Relaxed structures: F-43m BAs(111)B on P63/mmc MoTe2(0001)

4 cells of BAs(111)B on 4 of MoTe2(0001), with [01-1] along [11-20]; the film is strained by +4.9% and +4.9% in the plane and −1.1% along its normal. The learned potential PET-MAD placed the film on the substrate, for up to three pairs of terminations. DFT then relaxed up to 6 Å on each side of the interface, with the rest of the substrate held and the rest of the film rigid, and the same atoms of each slab alone.

The strained slab of F-43m BAs(111)B alone (32 As and 32 B atoms), relaxed in r2SCAN+rVV10:
64
Lattice="7.0916 0 0 -3.5458 6.1415 0 0 0 35.84" pbc="T T F"
As 1.764 3.039 6.988
As 5.333 3.036 6.991
As 0.002 6.088 6.991
B -0.017 4.065 7.961
B 2.656 1.488 8.241
B 4.445 1.493 8.237
B 3.546 3.039 8.241
As -0.004 4.059 10.026
As 1.835 1.023 10.105
As 5.256 1.023 10.105
As 3.543 3.985 10.105
B -0.002 2.029 10.717
B -1.761 5.073 10.718
B 1.755 5.073 10.717
B 3.545 2.01 10.895
As -0.002 2.011 12.845
As 3.544 2.011 12.845
As -1.775 5.082 12.845
As 1.771 5.082 12.845
B 1.772 3.035 13.505
B 5.318 3.035 13.505
B -0.001 6.106 13.505
B 3.545 6.106 13.505
As 1.771 3.035 15.576
As 5.317 3.035 15.576
As -0.002 6.105 15.576
As 3.544 6.105 15.576
B 1.772 0.988 16.236
B 5.318 0.988 16.236
B -0.001 4.059 16.236
B 3.545 4.059 16.236
As 1.771 0.987 18.306
As 5.317 0.987 18.306
As -0.002 4.058 18.306
As 3.544 4.058 18.306
B -0.001 2.011 18.967
B 3.545 2.011 18.967
B -1.774 5.082 18.967
B 1.772 5.082 18.967
As -0.002 2.011 21.037
As 3.544 2.011 21.037
As -1.775 5.082 21.037
As 1.771 5.082 21.037
B 1.772 3.035 21.697
B 5.318 3.035 21.697
B -0.001 6.106 21.697
B 3.545 6.106 21.697
As 1.752 3.025 23.756
As 5.343 3.026 23.755
As -0.005 6.108 23.822
As 3.541 6.136 23.753
B 3.549 4.06 24.142
B 1.781 0.984 24.507
B 5.304 0.985 24.504
B 0.002 4.073 24.505
As 3.544 4.069 26.113
As 1.763 1 26.709
As 5.322 0.998 26.707
As -0.003 4.057 26.706
B -0.003 2.019 26.903
B 3.545 2.286 27.187
B -2 4.956 27.181
B 2.004 4.954 27.185
As 3.542 4.061 28.729

The interface (32 As, 32 B, 16 Mo and 32 Te atoms), relaxed in r2SCAN+rVV10:
112
Lattice="7.0916 0 0 -3.5458 6.1415 0 0 0 60.48" pbc="T T F"
Te 1.768 1.024 6.757
Te 5.314 1.024 6.757
Te -0.005 4.094 6.757
Te 3.541 4.094 6.757
Mo -0.007 2.048 8.547
Mo 3.539 2.048 8.547
Mo -1.78 5.119 8.547
Mo 1.766 5.119 8.547
Te 1.767 1.024 10.341
Te 5.313 1.024 10.341
Te -0.006 4.094 10.341
Te 3.54 4.094 10.341
Te 0 2.047 13.819
Te 3.546 2.047 13.819
Te -1.773 5.118 13.819
Te 1.773 5.118 13.819
Mo 1.773 1.024 15.614
Mo 5.319 1.024 15.614
Mo 0 4.094 15.614
Mo 3.546 4.094 15.614
Te 0 2.047 17.409
Te 3.546 2.047 17.409
Te -1.773 5.118 17.409
Te 1.773 5.118 17.409
Te 1.773 1.024 20.938
Te 5.319 1.024 20.938
Te 0 4.094 20.938
Te 3.546 4.094 20.938
Mo 0 2.047 22.734
Mo 3.546 2.047 22.734
Mo -1.773 5.118 22.734
Mo 1.773 5.118 22.734
Te 1.773 1.024 24.529
Te 5.319 1.024 24.529
Te 0 4.094 24.529
Te 3.546 4.094 24.529
Te 0.016 2.047 28.046
Te 3.564 2.026 27.951
Te 1.771 5.087 28.046
Te -1.743 5.09 28.052
Mo 1.853 1.046 29.798
Mo 5.273 1.038 29.797
Mo 3.556 3.997 29.798
Mo 0.017 4.073 29.839
Te 0.015 1.916 31.673
Te 3.563 2.026 31.679
Te -1.854 5.153 31.669
Te 1.882 5.152 31.675
B 0.01 4.075 32.345
As 1.768 0.991 34.416
As 5.345 0.991 34.415
As 0.012 4.071 34.446
As 3.556 4.089 34.414
B 3.558 0.004 35.067
B 1.809 3.032 35.068
B 5.306 3.032 35.065
B 3.558 6.117 35.102
As -1.76 3.049 37.148
As 1.78 3.049 37.151
As 0.009 6.114 37.15
As 3.555 6.118 37.167
B 0.01 2.022 37.816
B 3.556 2.023 37.803
B -1.763 5.094 37.816
B 1.784 5.094 37.816
As 0.009 2.024 39.885
As 3.555 2.024 39.885
As -1.764 5.095 39.885
As 1.782 5.095 39.885
B 1.782 1 40.545
B 5.328 1 40.545
B 0.009 4.071 40.545
B 3.555 4.071 40.545
As 1.782 1 42.615
As 5.328 1 42.615
As 0.009 4.071 42.615
As 3.555 4.071 42.615
B 1.782 3.047 43.275
B 5.328 3.047 43.275
B 0.009 6.118 43.275
B 3.555 6.118 43.275
As 1.782 3.047 45.346
As 5.328 3.047 45.346
As 0.009 6.118 45.346
As 3.555 6.118 45.346
B 0.009 2.023 46.006
B 3.555 2.023 46.006
B -1.763 5.094 46.006
B 1.782 5.094 46.006
As 0.009 2.024 48.077
As 3.555 2.024 48.077
As -1.764 5.095 48.077
As 1.782 5.095 48.077
B 1.782 1 48.737
B 5.328 1 48.737
B 0.009 4.071 48.737
B 3.555 4.071 48.737
As 1.788 1.003 50.804
As 5.329 1.003 50.804
As 0.012 4.073 50.795
As 3.558 4.07 50.803
B -3.532 6.119 51.422
B 1.787 3.046 51.476
B 5.33 3.046 51.477
B 0.013 6.121 51.479
As 3.559 0.052 53.636
As 1.847 3.018 53.635
As 5.271 3.011 53.633
As -3.531 6.12 53.55
B 0.016 2.132 53.744
B -1.666 5.041 53.748
B 1.696 5.047 53.746

The strained slab of F-43m BAs(111)B alone (32 As and 32 B atoms), relaxed in r2SCAN+rVV10:
64
Lattice="7.0916 0 0 -3.5458 6.1415 0 0 0 33.6" pbc="T T F"
B 0.016 6.107 6.746
As 3.561 4.061 7.23
As 1.845 0.957 7.451
As 5.279 0.958 7.45
As 0.016 4.125 7.45
B 1.895 3.097 8.079
B 5.228 3.099 8.079
B 3.563 5.985 8.079
B 0.017 6.107 8.45
As 1.789 3.037 10.183
As 5.335 3.037 10.183
As 3.562 6.107 10.183
As 0.016 6.108 10.393
B 0.016 2.013 10.869
B 3.563 2.038 10.903
B -1.777 5.072 10.903
B 1.81 5.072 10.903
As 0.016 2.013 12.968
As 3.562 2.013 12.968
As -1.757 5.084 12.968
As 1.789 5.084 12.968
B 1.79 0.989 13.629
B 5.336 0.989 13.629
B 0.017 4.06 13.629
B 3.563 4.06 13.629
As 1.789 0.99 15.699
As 5.335 0.99 15.699
As 0.016 4.06 15.699
As 3.562 4.06 15.699
B 1.79 3.036 16.359
B 5.336 3.036 16.359
B 0.017 6.107 16.359
B 3.563 6.107 16.359
As 1.789 3.037 18.43
As 5.335 3.037 18.43
As 0.016 6.107 18.43
As 3.562 6.107 18.43
B 0.017 2.013 19.09
B 3.563 2.013 19.09
B -1.756 5.083 19.09
B 1.79 5.083 19.09
As 0.016 2.013 21.161
As 3.562 2.013 21.161
As -1.757 5.084 21.161
As 1.789 5.084 21.161
B 1.79 0.989 21.821
B 5.336 0.989 21.821
B 0.017 4.06 21.821
B 3.563 4.06 21.821
As 1.795 0.992 23.887
As 5.337 0.992 23.888
As 0.02 4.062 23.879
As 3.565 4.059 23.887
B -3.525 6.108 24.506
B 1.795 3.035 24.56
B 5.337 3.035 24.561
B 0.02 6.11 24.563
As -3.524 6.109 26.634
As 3.567 0.041 26.72
As 1.854 3.008 26.719
As 5.279 3.001 26.717
B 0.023 2.121 26.828
B -1.659 5.03 26.832
B 1.703 5.036 26.83
